Relaxed structures from a DFT study of In on Si's site at the stacking fault on (110) in WSi2 (I4/mmm)

They can include metastable forms and reference structures, such as a clean host or a free molecule. Learned potentials proposed many of the starting structures, and made any amorphous part.

A guest at one site (InSi87W44), relaxed in r2SCAN:
132
Lattice="9.0289 0 0 4.4602 7.8503 0 -2.2572 0 24.9182" pbc="T T T"
Si 5.628 0.65 1.165
Si 1.114 0.65 1.165
W 3.372 1.964 1.166
W 7.886 1.964 1.166
Si 5.63 3.278 1.165
Si 10.145 3.278 1.165
Si 3.344 4.575 1.165
Si 7.858 4.575 1.165
W 5.602 5.89 1.166
W 10.116 5.889 1.166
Si 7.86 7.204 1.165
Si 12.374 7.203 1.165
W 0 0.004 3.431
W 4.514 0.004 3.43
Si 2.259 1.318 3.431
Si 6.774 1.318 3.431
Si 4.486 2.614 3.431
Si 9 2.614 3.432
W 2.231 3.928 3.431
W 6.745 3.928 3.43
Si 4.489 5.243 3.431
Si 9.004 5.244 3.431
Si 6.716 6.539 3.432
Si 11.23 6.539 3.432
Si 1.112 0.651 5.696
Si 5.627 0.652 5.695
W 3.374 1.966 5.697
W 7.886 1.969 5.7
Si 5.634 3.284 5.696
Si 10.149 3.284 5.697
Si 3.342 4.578 5.697
Si 7.857 4.577 5.697
W 5.603 5.891 5.696
W 10.116 5.896 5.696
Si 7.864 7.209 5.698
Si 12.378 7.209 5.7
W 0.003 0.004 7.959
W 4.514 0.003 7.964
Si 2.256 1.319 7.961
Si 6.775 1.315 7.97
Si 4.489 2.624 7.955
Si 9.004 2.617 7.963
W 2.231 3.937 7.951
W 6.747 3.933 7.967
Si 4.491 5.245 7.967
Si 9.008 5.24 7.962
Si 6.709 6.543 7.96
Si 11.232 6.547 7.965
Si 1.147 0.657 10.248
W 3.368 2.013 10.162
W 7.891 1.959 10.199
Si 1.093 3.288 10.226
Si 5.607 3.287 10.232
Si 3.37 4.583 10.223
Si 7.9 4.553 10.229
W 5.597 5.896 10.231
W 10.134 5.887 10.211
Si 3.325 7.211 10.228
Si 7.836 7.168 10.177
Si 5.654 0.655 10.251
In 3.404 0.638 12.483
Si 7.905 0.662 12.47
W 1.038 2.008 12.477
W 5.713 1.998 12.479
Si 3.337 3.322 12.456
Si 7.878 3.27 12.466
Si 5.642 4.561 12.47
Si 10.125 4.567 12.468
W 7.873 5.796 12.462
W 3.348 5.885 12.481
Si 5.538 7.187 12.49
Si 10.155 7.162 12.472
Si -0.008 1.309 14.748
Si 2.223 2.602 14.734
Si 6.752 2.613 14.745
W 4.481 3.923 14.736
Si 6.746 5.227 14.741
Si 8.963 6.534 14.732
Si 4.547 1.32 14.792
W 9.005 3.924 14.769
Si 2.227 5.229 14.753
Si 4.452 6.529 14.76
W 6.677 7.823 14.817
W 11.233 7.838 14.758
Si -1.146 0.64 17.02
Si 3.366 0.642 17.03
W 1.114 1.958 17.02
W 5.632 1.963 17.023
Si 3.372 3.275 17.012
Si 7.891 3.276 17.019
Si 1.08 4.566 17.015
Si 5.597 4.567 17.016
W 3.34 5.877 17.027
W 7.857 5.883 17.021
Si 5.594 7.194 17.026
Si 10.118 7.194 17.014
Si 0.001 1.312 19.283
Si 4.515 1.312 19.286
Si 2.226 2.608 19.284
Si 6.743 2.609 19.288
W 4.486 3.921 19.288
W 9.001 3.922 19.291
Si 2.229 5.235 19.284
Si 6.745 5.237 19.282
Si 4.455 6.531 19.287
Si 8.971 6.532 19.283
W 6.715 7.847 19.291
W 11.229 7.848 19.287
Si -1.144 0.647 21.55
Si 3.37 0.647 21.551
W 1.114 1.961 21.553
W 5.629 1.961 21.554
Si 3.372 3.275 21.55
Si 7.887 3.275 21.552
Si 1.086 4.572 21.552
Si 5.6 4.572 21.55
W 3.343 5.886 21.554
W 7.858 5.886 21.553
Si 5.602 7.2 21.552
Si 10.116 7.2 21.551
W 2.257 0 23.819
W 6.771 0 23.819
Si 0 1.314 23.817
Si 4.515 1.314 23.817
Si 2.228 2.611 23.817
Si 6.743 2.611 23.817
W 4.486 3.925 23.819
W 9.001 3.925 23.819
Si 2.23 5.239 23.818
Si 6.745 5.239 23.817
Si 4.458 6.536 23.817
Si 8.973 6.536 23.817

A guest at one site (InSi87W44), relaxed in r2SCAN:
132
Lattice="9.0289 0 0 4.4602 7.8503 0 -2.2572 0 24.9182" pbc="T T T"
Si 1.113 0.647 1.157
Si 5.628 0.647 1.16
W 3.371 1.961 1.152
W 7.886 1.963 1.154
Si 5.631 3.276 1.158
Si 10.145 3.276 1.161
Si 3.343 4.573 1.16
Si 7.861 4.574 1.155
W 5.603 5.886 1.154
W 10.117 5.887 1.152
Si 7.861 7.201 1.161
Si 12.373 7.2 1.16
Si 2.251 1.308 3.422
Si 6.775 1.31 3.43
Si 4.484 2.609 3.415
Si 9.002 2.609 3.427
W 2.229 3.928 3.421
W 6.751 3.927 3.418
Si 4.487 5.241 3.431
Si 9.007 5.241 3.429
Si 6.716 6.536 3.428
Si 11.229 6.534 3.432
W 4.457 7.847 3.416
W 8.977 7.846 3.42
W 3.334 1.939 5.627
Si 5.661 3.293 5.647
Si 1.112 0.645 5.692
Si 5.617 0.653 5.711
W 7.889 1.958 5.697
Si 10.143 3.279 5.698
Si 3.342 4.56 5.712
Si 7.869 4.577 5.706
W 5.603 5.889 5.697
W 10.125 5.893 5.69
Si 7.861 7.198 5.698
Si 12.379 7.202 5.692
W 0.018 0.008 7.981
Si 2.254 1.306 7.977
Si 6.833 1.283 7.977
In 4.529 2.631 7.975
Si 9.005 2.624 7.978
W 2.163 3.966 7.987
W 6.823 3.973 7.989
Si 9.008 5.239 7.978
Si 4.496 5.295 7.98
Si 6.728 6.535 7.979
Si 11.234 6.537 7.977
W 8.976 7.764 7.988
Si 5.646 0.65 10.241
Si 3.371 4.565 10.238
Si 7.904 4.573 10.244
Si 1.135 0.647 10.256
W 3.336 1.943 10.33
W 7.889 1.956 10.252
Si 1.084 3.276 10.258
Si 5.628 3.301 10.312
W 5.594 5.894 10.258
W 10.128 5.891 10.262
Si 3.321 7.202 10.258
Si 7.827 7.203 10.251
Si 3.401 0.633 12.493
Si 7.909 0.646 12.48
W 1.098 1.965 12.505
W 5.632 1.959 12.498
Si 3.332 3.291 12.485
Si 7.862 3.278 12.48
Si 5.626 4.579 12.497
Si 10.14 4.569 12.48
W 3.342 5.888 12.497
W 7.857 5.881 12.488
Si 5.568 7.209 12.477
Si 10.09 7.207 12.474
W 2.257 -0.001 14.738
Si -0.001 1.313 14.744
Si 4.514 1.313 14.744
Si 2.224 2.613 14.743
Si 6.74 2.613 14.743
W 4.485 3.925 14.74
W 9 3.927 14.745
Si 2.229 5.239 14.743
Si 6.747 5.237 14.745
Si 4.454 6.539 14.742
Si 8.972 6.536 14.741
W 11.229 7.849 14.742
Si -1.149 0.646 17.01
Si 3.366 0.646 17.009
W 1.113 1.961 17.006
W 5.627 1.963 17.006
Si 3.374 3.278 17.011
Si 7.888 3.279 17.01
Si 1.082 4.571 17.01
Si 5.597 4.572 17.01
W 3.343 5.887 17.006
W 7.857 5.889 17.007
Si 5.604 7.203 17.011
Si 10.118 7.204 17.009
W 2.255 0 19.275
W 6.77 -0.001 19.274
Si 0 1.314 19.276
Si 4.514 1.314 19.276
Si 2.226 2.61 19.277
Si 6.741 2.61 19.277
W 4.485 3.925 19.274
W 9 3.925 19.274
Si 2.23 5.24 19.276
Si 6.745 5.24 19.276
Si 4.456 6.535 19.276
Si 8.971 6.535 19.276
Si -1.144 0.648 21.543
Si 3.37 0.648 21.543
W 1.114 1.962 21.54
W 5.628 1.962 21.54
Si 3.372 3.276 21.543
Si 7.887 3.276 21.543
Si 1.086 4.573 21.543
Si 5.6 4.573 21.543
W 3.344 5.887 21.54
W 7.858 5.887 21.54
Si 5.602 7.202 21.543
Si 10.116 7.201 21.543
W 2.256 0 23.806
Si 0 1.313 23.809
Si 4.515 1.314 23.811
Si 2.228 2.61 23.81
Si 6.743 2.61 23.811
W 4.487 3.925 23.805
W 9.001 3.924 23.806
Si 2.23 5.239 23.811
Si 6.746 5.239 23.81
Si 4.458 6.535 23.811
Si 8.973 6.535 23.81
W 11.231 7.849 23.806

A guest at one site (InSi87W44), relaxed in r2SCAN:
132
Lattice="9.0289 0 0 4.4602 7.8503 0 -2.2572 0 24.9182" pbc="T T T"
Si 1.111 0.647 1.145
W 3.376 1.965 1.147
W 7.884 1.966 1.149
W 5.604 5.884 1.149
W 10.112 5.885 1.145
Si 5.629 0.647 1.157
Si 5.633 3.278 1.159
Si 10.141 3.279 1.161
Si 3.343 4.574 1.157
Si 7.856 4.572 1.162
Si 7.86 7.197 1.161
Si 12.366 7.197 1.152
Si 2.285 1.33 3.379
Si 6.767 1.315 3.429
Si 4.496 2.617 3.436
Si 8.998 2.598 3.443
W 2.227 3.928 3.424
W 6.751 3.93 3.416
Si 4.485 5.234 3.43
Si 9.002 5.239 3.424
Si 6.703 6.54 3.443
Si 11.228 6.535 3.424
W 4.42 7.827 3.355
W 8.975 7.846 3.425
In 1.149 0.67 5.713
Si 5.63 0.661 5.709
W 3.449 2.008 5.718
W 7.816 2.005 5.717
Si 5.633 3.279 5.709
Si 10.152 3.337 5.71
Si 3.355 4.569 5.71
Si 7.855 4.572 5.709
W 5.603 5.805 5.719
W 10.131 5.897 5.718
Si 7.916 7.179 5.709
Si 12.366 7.197 5.709
Si 2.288 1.328 8.039
Si 6.767 1.312 7.99
Si 4.497 2.62 7.986
Si 8.997 2.6 7.978
W 2.227 3.926 8.007
W 6.752 3.928 8.016
Si 4.486 5.232 7.993
Si 9.004 5.237 7.994
Si 6.705 6.54 7.978
Si 11.226 6.535 7.995
W 8.974 7.847 8.005
W 4.419 7.826 8.084
Si 1.081 3.28 10.249
Si 7.886 4.57 10.25
Si 7.832 7.2 10.25
Si 1.145 0.642 10.267
Si 5.656 0.645 10.255
W 3.378 1.966 10.263
W 7.882 1.966 10.263
Si 5.604 3.281 10.253
Si 3.374 4.57 10.256
W 5.608 5.883 10.263
W 10.111 5.885 10.262
Si 3.302 7.204 10.257
Si 3.401 0.643 12.478
Si 7.913 0.644 12.476
W 1.116 1.962 12.486
W 5.628 1.962 12.489
Si 3.344 3.282 12.48
Si 7.858 3.282 12.475
Si 5.63 4.568 12.475
Si 10.144 4.568 12.476
W 3.344 5.888 12.486
W 7.859 5.887 12.489
Si 5.575 7.203 12.478
Si 10.087 7.206 12.478
W 2.257 0 14.734
W 6.772 0 14.733
Si 0.002 1.313 14.737
Si 4.516 1.313 14.738
Si 2.228 2.612 14.738
Si 6.742 2.613 14.737
W 4.487 3.926 14.733
W 9.002 3.925 14.733
Si 2.231 5.238 14.738
Si 6.746 5.238 14.737
Si 4.457 6.538 14.738
Si 8.972 6.538 14.738
Si -1.146 0.646 17.005
Si 3.368 0.646 17.005
W 1.115 1.962 16.999
W 5.629 1.962 16.998
Si 3.376 3.278 17.005
Si 7.89 3.278 17.005
Si 1.084 4.571 17.005
Si 5.598 4.571 17.005
W 3.345 5.887 16.999
W 7.859 5.887 16.999
Si 5.606 7.203 17.005
Si 10.12 7.204 17.005
W 2.257 0 19.267
W 6.771 0 19.267
Si 0.002 1.314 19.271
Si 4.516 1.314 19.272
Si 2.228 2.61 19.272
Si 6.742 2.61 19.272
W 4.487 3.925 19.267
W 9.001 3.925 19.268
Si 2.232 5.24 19.272
Si 6.746 5.24 19.271
Si 4.458 6.535 19.272
Si 8.972 6.535 19.272
Si -1.144 0.648 21.539
Si 3.371 0.648 21.54
W 1.115 1.962 21.533
W 5.629 1.962 21.534
Si 3.374 3.277 21.539
Si 7.887 3.276 21.54
Si 1.087 4.573 21.54
Si 5.601 4.573 21.539
W 3.345 5.888 21.534
W 7.859 5.887 21.534
Si 5.603 7.202 21.54
Si 10.117 7.201 21.538
W 2.256 0.001 23.801
W 6.77 -0.001 23.798
Si 0.001 1.314 23.806
Si 4.516 1.314 23.809
Si 2.231 2.612 23.803
Si 6.742 2.611 23.808
W 4.487 3.925 23.798
W 9.002 3.924 23.801
Si 2.231 5.24 23.809
Si 6.743 5.238 23.808
Si 4.458 6.535 23.808
Si 8.972 6.535 23.805

A guest at one site (InSi87W44), relaxed in r2SCAN:
132
Lattice="9.0289 0 0 4.4602 7.8503 0 -2.2572 0 24.9182" pbc="T T T"
In 1.151 0.67 1.169
Si 5.633 0.662 1.168
W 3.449 2.007 1.17
W 7.816 2.005 1.17
Si 5.632 3.277 1.168
Si 10.149 3.335 1.168
Si 3.358 4.57 1.168
Si 7.859 4.573 1.168
W 5.605 5.804 1.17
W 10.132 5.896 1.17
Si 7.914 7.176 1.168
Si 12.363 7.194 1.168
Si 6.768 1.314 3.449
Si 4.498 2.617 3.444
Si 8.999 2.598 3.436
Si 4.486 5.234 3.449
Si 6.705 6.54 3.436
Si 2.287 1.33 3.499
W 2.228 3.928 3.46
W 6.752 3.929 3.47
Si 9.003 5.239 3.454
Si 11.229 6.534 3.455
W 4.421 7.827 3.53
W 8.976 7.846 3.46
Si 1.109 0.644 5.733
Si 5.626 0.645 5.72
W 3.377 1.964 5.74
W 7.885 1.965 5.738
Si 5.636 3.279 5.719
Si 10.144 3.28 5.716
Si 3.341 4.572 5.72
Si 7.854 4.57 5.717
W 5.605 5.884 5.738
W 10.113 5.885 5.742
Si 7.864 7.199 5.716
Si 12.369 7.198 5.727
W 4.513 0 8.003
Si 2.26 1.312 7.99
Si 6.774 1.312 7.987
Si 4.487 2.613 7.993
Si 8.999 2.612 7.988
W 2.23 3.923 8.003
W 6.744 3.924 8.007
Si 4.489 5.237 7.987
Si 9.002 5.236 7.988
Si 6.715 6.536 7.988
Si 11.228 6.536 7.991
W 4.459 7.848 8.006
Si 1.143 0.645 10.249
Si 5.657 0.645 10.248
W 7.886 1.962 10.249
Si 1.086 3.279 10.248
Si 5.601 3.28 10.249
Si 3.372 4.57 10.248
Si 7.888 4.57 10.249
W 5.602 5.887 10.249
W 10.116 5.887 10.25
Si 3.316 7.204 10.25
Si 7.831 7.204 10.248
W 3.372 1.962 10.25
Si 3.399 0.644 12.472
Si 7.914 0.645 12.471
W 1.114 1.962 12.476
W 5.629 1.962 12.476
Si 3.343 3.28 12.471
Si 7.858 3.28 12.471
Si 5.63 4.57 12.471
Si 10.144 4.569 12.472
W 3.344 5.887 12.476
W 7.858 5.887 12.476
Si 5.574 7.205 12.47
Si 10.088 7.205 12.471
W 2.257 0 14.721
W 6.771 0.001 14.721
Si 0.001 1.313 14.731
Si 4.516 1.313 14.731
Si 2.227 2.613 14.731
Si 6.741 2.613 14.731
W 4.487 3.926 14.721
W 9.001 3.926 14.722
Si 2.231 5.238 14.731
Si 6.746 5.238 14.731
Si 4.457 6.538 14.731
Si 8.971 6.538 14.731
Si -1.147 0.647 16.998
Si 3.367 0.647 16.999
W 1.114 1.963 16.986
W 5.628 1.962 16.987
Si 3.376 3.279 16.998
Si 7.889 3.279 16.999
Si 1.083 4.572 16.999
Si 5.597 4.572 16.998
W 3.344 5.888 16.987
W 7.858 5.887 16.987
Si 5.605 7.204 16.999
Si 10.119 7.204 16.997
W 2.256 0.001 19.256
W 6.77 0 19.253
Si 0.001 1.315 19.264
Si 4.516 1.315 19.267
Si 2.23 2.612 19.261
Si 6.741 2.611 19.266
W 4.487 3.925 19.253
W 9.001 3.924 19.256
Si 2.231 5.24 19.267
Si 6.744 5.239 19.266
Si 4.457 6.535 19.266
Si 8.97 6.535 19.263
Si -1.146 0.647 21.521
Si 3.371 0.648 21.534
W 1.119 1.965 21.52
W 5.627 1.966 21.521
Si 3.375 3.278 21.535
Si 7.883 3.279 21.537
Si 1.086 4.575 21.534
Si 5.599 4.573 21.538
W 3.347 5.884 21.521
W 7.855 5.885 21.518
Si 5.603 7.198 21.537
Si 10.109 7.197 21.528
W 11.192 7.828 23.728
Si 0.028 1.33 23.755
Si 4.509 1.314 23.806
Si 2.24 2.618 23.811
Si 6.742 2.599 23.819
W 4.495 3.93 23.788
W 8.999 3.928 23.797
Si 2.228 5.234 23.806
Si 6.745 5.239 23.8
Si 4.448 6.541 23.819
Si 8.972 6.535 23.8
W 6.719 7.847 23.797

A guest at one site (InSi87W44), relaxed in r2SCAN:
132
Lattice="9.0289 0 0 4.4602 7.8503 0 -2.2572 0 24.9182" pbc="T T T"
Si 1.112 0.647 1.184
Si 5.618 0.653 1.164
W 7.888 1.959 1.188
Si 5.658 3.292 1.228
Si 10.139 3.276 1.178
Si 3.343 4.561 1.164
Si 7.87 4.58 1.173
W 5.6 5.89 1.188
W 10.124 5.892 1.197
Si 7.857 7.196 1.178
Si 12.374 7.201 1.184
W 3.333 1.939 1.258
Si 6.774 1.31 3.447
Si 4.485 5.241 3.447
Si 9.006 5.241 3.449
Si 11.228 6.534 3.446
Si 2.251 1.309 3.456
Si 4.483 2.608 3.463
Si 9 2.609 3.451
W 2.228 3.928 3.464
W 6.749 3.927 3.465
Si 6.715 6.536 3.451
W 4.456 7.847 3.467
W 8.977 7.846 3.464
Si 1.109 0.645 5.72
Si 5.625 0.645 5.717
W 3.371 1.961 5.735
W 7.886 1.963 5.732
Si 5.634 3.278 5.719
Si 10.148 3.278 5.716
Si 3.34 4.571 5.717
Si 7.858 4.572 5.722
W 5.602 5.886 5.732
W 10.117 5.887 5.734
Si 7.863 7.203 5.716
Si 12.376 7.202 5.717
Si 2.258 1.311 7.987
Si 6.773 1.311 7.985
Si 4.485 2.612 7.986
Si 8.999 2.612 7.985
W 2.229 3.924 7.998
W 6.744 3.924 7.998
Si 4.489 5.236 7.985
Si 9.004 5.237 7.986
Si 6.714 6.537 7.985
Si 11.229 6.537 7.986
W 4.458 7.849 7.998
W 8.973 7.849 7.998
Si 1.142 0.645 10.246
Si 5.657 0.645 10.245
W 3.371 1.962 10.243
W 7.886 1.962 10.243
Si 1.086 3.279 10.245
Si 5.601 3.279 10.245
Si 3.373 4.57 10.245
Si 7.887 4.57 10.246
W 5.602 5.887 10.243
W 10.116 5.887 10.243
Si 3.316 7.205 10.245
Si 7.83 7.205 10.245
Si 3.4 0.645 12.468
Si 7.914 0.645 12.468
W 1.114 1.962 12.47
W 5.628 1.962 12.47
Si 3.343 3.28 12.467
Si 7.858 3.28 12.467
Si 5.63 4.57 12.468
Si 10.144 4.57 12.468
W 3.344 5.887 12.47
W 7.859 5.887 12.47
Si 5.573 7.205 12.467
Si 10.088 7.205 12.467
W 2.256 0.001 14.715
W 6.771 0 14.715
Si 0.001 1.313 14.726
Si 4.516 1.313 14.728
Si 2.227 2.613 14.727
Si 6.741 2.613 14.728
W 4.487 3.926 14.714
W 9.001 3.925 14.715
Si 2.232 5.238 14.728
Si 6.746 5.238 14.727
Si 4.457 6.538 14.728
Si 8.972 6.538 14.727
Si -1.149 0.646 16.993
Si 3.367 0.646 16.996
W 1.113 1.962 16.978
W 5.628 1.964 16.981
Si 3.376 3.279 16.994
Si 7.89 3.279 16.997
Si 1.082 4.572 16.996
Si 5.6 4.573 16.991
W 3.345 5.887 16.981
W 7.859 5.888 16.979
Si 5.606 7.204 16.997
Si 10.118 7.203 16.996
W 4.491 3.928 19.248
W 8.999 3.929 19.249
W 6.719 7.847 19.249
W 11.227 7.848 19.246
Si -0.007 1.31 19.256
Si 4.516 1.311 19.266
Si 2.225 2.609 19.25
Si 6.743 2.61 19.263
Si 2.228 5.242 19.266
Si 6.749 5.242 19.264
Si 4.457 6.537 19.263
Si 8.971 6.535 19.267
Si -1.145 0.648 21.529
Si 3.36 0.654 21.549
W 1.076 1.94 21.455
W 5.631 1.959 21.525
Si 3.4 3.293 21.484
Si 7.882 3.277 21.535
Si 1.086 4.562 21.549
Si 5.613 4.581 21.54
W 3.343 5.891 21.525
W 7.867 5.892 21.515
Si 5.6 7.197 21.535
Si 10.117 7.202 21.529
W 6.787 0.009 23.816
Si -0.011 1.307 23.816
Si 4.569 1.289 23.816
In 2.266 2.633 23.815
Si 6.747 2.625 23.815
W 4.564 3.97 23.816
W 8.931 3.968 23.815
Si 6.747 5.24 23.816
Si 2.236 5.298 23.816
Si 4.473 6.533 23.815
Si 8.973 6.536 23.815
W 6.72 7.767 23.816
